Crystal record: AgCdScSe3 (Cm)

AgCdScSe3 was modelled from AgCdInSe3 (Cm; itself a constructed crystal) by replacing In by Sc.

The geometry is from r2SCAN (our DFT code, 500 eV cutoff) under symmetry constraints. Single-point runs followed with the hybrid HSE06 (VASP). Values from PBEsol (our DFT code) and the machine-learned potential PET-OMat-S follow a separate relaxation.

Computing times, on virtual CPUs of a shared AMD EPYC server
Method | k-points | One run
r2SCAN (our DFT code) | 7×5×7 | 2 min on 1 CPU
PBEsol (our DFT code) | 7×5×7 | 81 s on 1 CPU
r2SCAN+D3(BJ)-ATM (our DFT code) | 7×5×7 | 77 s on 1 CPU
TASK (VASP) | 7×5×7 | not given
HSE12 (VASP) | 4×3×4 | not given
HSE06 (VASP) | 4×3×4 | not given
PET-OMat-S | n/a | under 1 s on 1 CPU
One run is the wall time to compute the 6-atom cell from scratch, at fixed geometry with those k-points, plus any analysis of its bands, orbitals and charges, which differs between methods.

Property | Method and value
Band gap (eV) | r2SCAN gives 1.68, HSE06 gives 2.22, PBEsol gives 1.21
Formation energy (eV/atom) | r2SCAN gives −1.003, PBEsol gives −0.789, PET-OMat-S gives −0.849
Volume per atom (Å³) | r2SCAN gives 28.08, PBEsol gives 27.14, PET-OMat-S gives 28.80
Bulk modulus (GPa) | PBEsol gives 54, PET-OMat-S gives 46
Harmonic-mean electron mass (m_e) | r2SCAN gives 0.303, PBEsol gives 0.251
Shear modulus (GPa) | PBEsol gives 8, PET-OMat-S gives 9

In r2SCAN the gap is direct; the valence edge is mainly Se p and Ag d.

At 0 K, r2SCAN finds no imaginary vibration at the zone centre.

The crystal is monoclinic (Cm). Its primitive cell in fractional coordinates:
a, b, c = 4.35, 6.067, 7.399 Å; α, β, γ = 114.29°, 107.09°, 90°
Se 0.8342 0.1093 0.6683
Se 0.4974 0.7534 0.9948
Se 0.1732 0.4295 0.3465
Ag 0.0013 0.0041 0.0026
Cd 0.665 0.6719 0.33
Sc 0.3374 0.3499 0.6748

Sc has 4 Se at 2.52 to 2.61 Å; Cd has 4 Se at 2.62 to 2.70 Å; Ag has 4 Se at 2.64 to 2.70 Å.